Relaxed structures: Bi(0001) on Si-ended Ti3SiC2(0001) (312 MAX structure)

The metal film is strained to fit the substrate, and the learned potential PET-MAD placed it. DFT then relaxed the substrate's upper half and the film's two nearest planes, with the rest of the film rigid.

The substrate's slab alone (60 C, 30 Si and 90 Ti atoms), relaxed in r2SCAN+rVV10:
180
Lattice="-7.6538 2.6514 0 -7.6539 -13.2568 0 0 0 39.0565" pbc="T T F"
Ti -10.714 -11.488 5.5
Ti -7.653 -11.488 5.5
Ti -12.245 -8.837 5.5
Ti -9.183 -8.837 5.5
Ti -6.122 -8.837 5.5
Ti -10.714 -6.186 5.5
Ti -7.653 -6.185 5.5
Ti -4.591 -6.186 5.5
Ti -9.183 -3.534 5.5
Ti -6.122 -3.534 5.5
Ti -3.06 -3.534 5.5
Ti -7.653 -0.883 5.5
Ti -4.591 -0.883 5.5
Ti -1.53 -0.883 5.5
Ti -6.122 1.769 5.5
C -9.184 -12.372 6.531
C -13.776 -9.721 6.531
C -10.714 -9.721 6.531
C -7.653 -9.721 6.531
C -12.245 -7.069 6.531
C -9.184 -7.069 6.531
C -6.122 -7.069 6.531
C -10.714 -4.418 6.531
C -7.653 -4.418 6.531
C -4.591 -4.418 6.531
C -9.184 -1.767 6.531
C -6.122 -1.767 6.531
C -3.061 -1.767 6.531
C -7.653 0.885 6.531
C -4.591 0.885 6.531
Ti -12.245 -10.605 7.865
Ti -9.184 -10.605 7.865
Ti -6.122 -10.605 7.865
Ti -10.715 -7.953 7.865
Ti -7.653 -7.953 7.865
Ti -4.591 -7.953 7.865
Ti -9.184 -5.302 7.865
Ti -6.122 -5.302 7.865
Ti -3.061 -5.302 7.865
Ti -7.653 -2.651 7.865
Ti -4.591 -2.651 7.865
Ti -1.53 -2.651 7.865
Ti -6.122 0.001 7.865
Ti -3.061 0.001 7.865
Ti 0.001 0.001 7.865
C -10.715 -11.489 9.128
C -7.653 -11.489 9.128
C -12.246 -8.837 9.128
C -9.184 -8.837 9.128
C -6.123 -8.837 9.128
C -10.715 -6.186 9.128
C -7.653 -6.186 9.128
C -4.592 -6.186 9.128
C -9.184 -3.534 9.128
C -6.123 -3.534 9.128
C -3.061 -3.534 9.128
C -7.653 -0.883 9.128
C -4.592 -0.883 9.128
C -1.53 -0.883 9.128
C -6.123 1.768 9.128
Ti -9.184 -12.372 10.231
Ti -13.777 -9.721 10.231
Ti -10.715 -9.721 10.231
Ti -7.654 -9.721 10.231
Ti -12.246 -7.07 10.231
Ti -9.184 -7.07 10.231
Ti -6.123 -7.07 10.231
Ti -10.715 -4.418 10.231
Ti -7.654 -4.418 10.231
Ti -4.592 -4.418 10.231
Ti -9.184 -1.767 10.231
Ti -6.123 -1.767 10.231
Ti -3.061 -1.767 10.231
Ti -7.654 0.884 10.231
Ti -4.592 0.884 10.231
Si -12.246 -10.605 12.272
Si -9.185 -10.605 12.272
Si -6.123 -10.605 12.272
Si -10.715 -7.954 12.272
Si -7.654 -7.954 12.272
Si -4.592 -7.954 12.272
Si -9.185 -5.303 12.272
Si -6.123 -5.303 12.272
Si -3.062 -5.303 12.272
Si -7.654 -2.651 12.272
Si -4.592 -2.651 12.272
Si -1.531 -2.651 12.272
Si -6.123 0 12.272
Si -3.061 0 12.272
Si 0 0 12.272
Ti -9.184 -12.368 14.309
Ti -13.774 -9.722 14.302
Ti -10.712 -9.723 14.31
Ti -7.657 -9.724 14.298
Ti -12.245 -7.072 14.303
Ti -9.19 -7.071 14.298
Ti -6.126 -7.07 14.294
Ti -10.72 -4.422 14.303
Ti -7.66 -4.422 14.287
Ti -4.591 -4.421 14.288
Ti -9.187 -1.767 14.292
Ti -6.123 -1.763 14.284
Ti -3.059 -1.758 14.29
Ti -7.649 0.893 14.297
Ti -4.587 0.891 14.306
C -10.71 -11.486 15.425
C -7.655 -11.492 15.415
C -12.24 -8.841 15.413
C -9.188 -8.842 15.416
C -6.122 -8.837 15.404
C -10.716 -6.184 15.413
C -7.66 -6.188 15.399
C -4.594 -6.186 15.402
C -9.193 -3.538 15.397
C -6.125 -3.535 15.386
C -3.064 -3.535 15.391
C -7.655 -0.882 15.39
C -4.588 -0.876 15.398
C -1.527 -0.876 15.409
C -6.114 1.77 15.416
Ti -4.594 -2.648 16.645
Ti -15.303 -10.603 16.691
Ti -12.231 -10.61 16.702
Ti -9.184 -10.616 16.716
Ti -6.126 -10.611 16.666
Ti -7.661 -7.953 16.662
Ti -10.705 -7.95 16.694
Ti -4.592 -7.942 16.689
Ti -9.199 -5.29 16.689
Ti -6.122 -5.306 16.663
Ti -3.066 -5.311 16.7
Ti -7.669 -2.659 16.654
Ti -1.537 -2.646 16.651
Ti -6.114 -0.001 16.666
Ti -3.052 0.009 16.71
C -13.757 -9.729 17.949
C -7.671 -9.738 17.939
C -12.236 -7.055 17.947
C -7.68 -4.405 17.936
C -6.125 -1.764 17.91
C -3.069 -1.744 17.916
C -7.648 0.87 17.936
C -9.197 -7.066 17.966
C -6.108 -7.056 17.957
C -4.599 -4.436 17.952
C -9.197 -1.793 17.957
C -9.188 -12.372 18.066
C -10.691 -9.74 18.065
C -10.721 -4.385 18.059
C -4.56 0.88 18.052
Ti -6.16 -8.855 19.003
Ti -12.247 -8.8 19.034
Ti -7.654 -6.182 19
Ti -6.132 -3.526 18.986
Ti -3.078 -3.492 18.991
Ti -7.676 -0.904 18.985
Ti -7.584 -11.518 19.09
Ti -9.119 -8.812 19.093
Ti -10.74 -6.168 19.095
Ti -4.603 -6.173 19.134
Ti -9.153 -3.511 19.143
Ti -4.61 -0.946 19.057
Ti -1.498 -0.94 19.076
Ti -6.14 1.745 19.061
Ti -10.719 -11.492 19.166
Si -12.862 -10.143 21.149
Si -13.616 -7.856 21.082
Si -7.07 -4.707 21.13
Si -4.56 -2.844 21.112
Si -9.319 -0.238 21.128
Si -8.27 -10.12 21.222
Si -4.936 -8.164 21.18
Si -7.401 -7.881 21.164
Si -3.066 -0.984 21.157
Si -6.995 0.154 21.249
Si -8.964 -6.076 21.284
Si -3.153 -4.774 21.323
Si -6.876 -2.347 21.25
Si -7.441 2.49 21.303
Si -10.99 -7.288 21.562

The substrate's slab alone (60 C, 30 Si and 90 Ti atoms), relaxed in r2SCAN+rVV10:
180
Lattice="-7.6538 2.6514 0 -7.6539 -13.2568 0 0 0 39.0565" pbc="T T F"
Ti -10.714 -11.488 5.5
Ti -7.653 -11.488 5.5
Ti -12.245 -8.837 5.5
Ti -9.183 -8.837 5.5
Ti -6.122 -8.837 5.5
Ti -10.714 -6.186 5.5
Ti -7.653 -6.185 5.5
Ti -4.591 -6.186 5.5
Ti -9.183 -3.534 5.5
Ti -6.122 -3.534 5.5
Ti -3.06 -3.534 5.5
Ti -7.653 -0.883 5.5
Ti -4.591 -0.883 5.5
Ti -1.53 -0.883 5.5
Ti -6.122 1.769 5.5
C -9.184 -12.372 6.531
C -13.776 -9.721 6.531
C -10.714 -9.721 6.531
C -7.653 -9.721 6.531
C -12.245 -7.069 6.531
C -9.184 -7.069 6.531
C -6.122 -7.069 6.531
C -10.714 -4.418 6.531
C -7.653 -4.418 6.531
C -4.591 -4.418 6.531
C -9.184 -1.767 6.531
C -6.122 -1.767 6.531
C -3.061 -1.767 6.531
C -7.653 0.885 6.531
C -4.591 0.885 6.531
Ti -12.245 -10.605 7.865
Ti -9.184 -10.605 7.865
Ti -6.122 -10.605 7.865
Ti -10.715 -7.953 7.865
Ti -7.653 -7.953 7.865
Ti -4.591 -7.953 7.865
Ti -9.184 -5.302 7.865
Ti -6.122 -5.302 7.865
Ti -3.061 -5.302 7.865
Ti -7.653 -2.651 7.865
Ti -4.591 -2.651 7.865
Ti -1.53 -2.651 7.865
Ti -6.122 0.001 7.865
Ti -3.061 0.001 7.865
Ti 0.001 0.001 7.865
C -10.715 -11.489 9.128
C -7.653 -11.489 9.128
C -12.246 -8.837 9.128
C -9.184 -8.837 9.128
C -6.123 -8.837 9.128
C -10.715 -6.186 9.128
C -7.653 -6.186 9.128
C -4.592 -6.186 9.128
C -9.184 -3.534 9.128
C -6.123 -3.534 9.128
C -3.061 -3.534 9.128
C -7.653 -0.883 9.128
C -4.592 -0.883 9.128
C -1.53 -0.883 9.128
C -6.123 1.768 9.128
Ti -9.184 -12.372 10.231
Ti -13.777 -9.721 10.231
Ti -10.715 -9.721 10.231
Ti -7.654 -9.721 10.231
Ti -12.246 -7.07 10.231
Ti -9.184 -7.07 10.231
Ti -6.123 -7.07 10.231
Ti -10.715 -4.418 10.231
Ti -7.654 -4.418 10.231
Ti -4.592 -4.418 10.231
Ti -9.184 -1.767 10.231
Ti -6.123 -1.767 10.231
Ti -3.061 -1.767 10.231
Ti -7.654 0.884 10.231
Ti -4.592 0.884 10.231
Si -12.246 -10.605 12.272
Si -9.185 -10.605 12.272
Si -6.123 -10.605 12.272
Si -10.715 -7.954 12.272
Si -7.654 -7.954 12.272
Si -4.592 -7.954 12.272
Si -9.185 -5.303 12.272
Si -6.123 -5.303 12.272
Si -3.062 -5.303 12.272
Si -7.654 -2.651 12.272
Si -4.592 -2.651 12.272
Si -1.531 -2.651 12.272
Si -6.123 0 12.272
Si -3.061 0 12.272
Si 0 0 12.272
Ti -9.185 -12.373 14.297
Ti -13.777 -9.722 14.297
Ti -10.715 -9.722 14.297
Ti -7.654 -9.722 14.297
Ti -12.246 -7.07 14.297
Ti -9.184 -7.07 14.297
Ti -6.123 -7.07 14.297
Ti -10.715 -4.419 14.297
Ti -7.654 -4.419 14.297
Ti -4.592 -4.419 14.297
Ti -9.184 -1.768 14.297
Ti -6.123 -1.768 14.297
Ti -3.062 -1.768 14.297
Ti -7.654 0.884 14.297
Ti -4.592 0.884 14.297
C -10.715 -11.489 15.407
C -7.654 -11.489 15.407
C -12.246 -8.838 15.407
C -9.185 -8.838 15.407
C -6.123 -8.838 15.407
C -10.715 -6.186 15.407
C -7.654 -6.186 15.407
C -4.592 -6.186 15.407
C -9.185 -3.535 15.407
C -6.123 -3.535 15.407
C -3.062 -3.535 15.407
C -7.654 -0.884 15.407
C -4.592 -0.884 15.407
C -1.531 -0.884 15.407
C -6.123 1.768 15.407
Ti -12.246 -10.605 16.687
Ti -9.184 -10.605 16.687
Ti -6.123 -10.605 16.687
Ti -10.715 -7.954 16.687
Ti -7.654 -7.954 16.687
Ti -4.592 -7.954 16.687
Ti -9.184 -5.303 16.687
Ti -6.123 -5.303 16.687
Ti -3.061 -5.303 16.687
Ti -7.654 -2.651 16.687
Ti -4.592 -2.651 16.687
Ti -1.531 -2.651 16.687
Ti -6.123 0 16.687
Ti -3.061 0 16.687
Ti 0 0 16.687
C -9.185 -12.373 17.97
C -13.777 -9.721 17.97
C -10.715 -9.721 17.97
C -7.654 -9.721 17.97
C -12.246 -7.07 17.97
C -9.185 -7.07 17.97
C -6.123 -7.07 17.97
C -10.715 -4.419 17.97
C -7.654 -4.419 17.97
C -4.592 -4.419 17.97
C -9.185 -1.767 17.97
C -6.123 -1.767 17.97
C -3.062 -1.767 17.97
C -7.654 0.884 17.97
C -4.592 0.884 17.97
Ti -10.716 -11.489 19.074
Ti -7.654 -11.489 19.074
Ti -12.246 -8.838 19.074
Ti -9.185 -8.838 19.074
Ti -6.123 -8.838 19.074
Ti -10.716 -6.186 19.074
Ti -7.654 -6.186 19.074
Ti -4.593 -6.186 19.074
Ti -9.185 -3.535 19.074
Ti -6.123 -3.535 19.074
Ti -3.062 -3.535 19.074
Ti -7.654 -0.884 19.074
Ti -4.593 -0.884 19.074
Ti -1.531 -0.884 19.074
Ti -6.123 1.768 19.074
Si -12.248 -10.604 21.218
Si -9.186 -10.604 21.218
Si -6.125 -10.604 21.218
Si -10.717 -7.952 21.218
Si -7.655 -7.952 21.218
Si -4.594 -7.952 21.218
Si -9.186 -5.301 21.218
Si -6.125 -5.301 21.218
Si -3.063 -5.301 21.218
Si -7.655 -2.65 21.218
Si -4.594 -2.65 21.218
Si -1.532 -2.65 21.218
Si -6.125 0.002 21.218
Si -3.063 0.002 21.218
Si -0.002 0.002 21.218

The strained film alone (42 Bi atoms), relaxed in r2SCAN+rVV10:
42
Lattice="-7.6538 2.6514 0 -7.6539 -13.2568 0 0 0 39.0565" pbc="T T F"
Bi -10.607 -11.739 23.352
Bi -13.887 -8.33 23.352
Bi -9.514 -7.572 23.352
Bi -5.14 -6.815 23.352
Bi -8.42 -3.406 23.352
Bi -4.047 -2.648 23.352
Bi -7.327 0.761 23.352
Bi -8.134 -12.671 24.975
Bi -11.415 -9.262 24.975
Bi -7.041 -8.505 24.975
Bi -10.321 -5.096 24.975
Bi -5.948 -4.338 24.975
Bi -9.228 -0.93 24.975
Bi -4.854 -0.172 24.975
Bi -13.5 -10.978 27.517
Bi -9.127 -10.221 27.517
Bi -12.407 -6.812 27.517
Bi -8.033 -6.054 27.517
Bi -3.66 -5.297 27.517
Bi -6.94 -1.888 27.517
Bi -2.567 -1.13 27.517
Bi -10.949 -11.862 29.13
Bi -6.576 -11.104 29.13
Bi -9.856 -7.695 29.13
Bi -5.482 -6.938 29.13
Bi -8.762 -3.529 29.13
Bi -4.389 -2.771 29.13
Bi -7.669 0.637 29.13
Bi -8.398 -12.746 31.528
Bi -11.678 -9.337 31.528
Bi -7.305 -8.579 31.528
Bi -10.585 -5.17 31.528
Bi -6.211 -4.413 31.528
Bi -9.491 -1.004 31.528
Bi -5.118 -0.246 31.528
Bi -13.5 -10.978 33.141
Bi -9.127 -10.221 33.141
Bi -12.407 -6.812 33.141
Bi -8.033 -6.054 33.141
Bi -3.66 -5.297 33.141
Bi -6.94 -1.888 33.141
Bi -2.567 -1.13 33.141
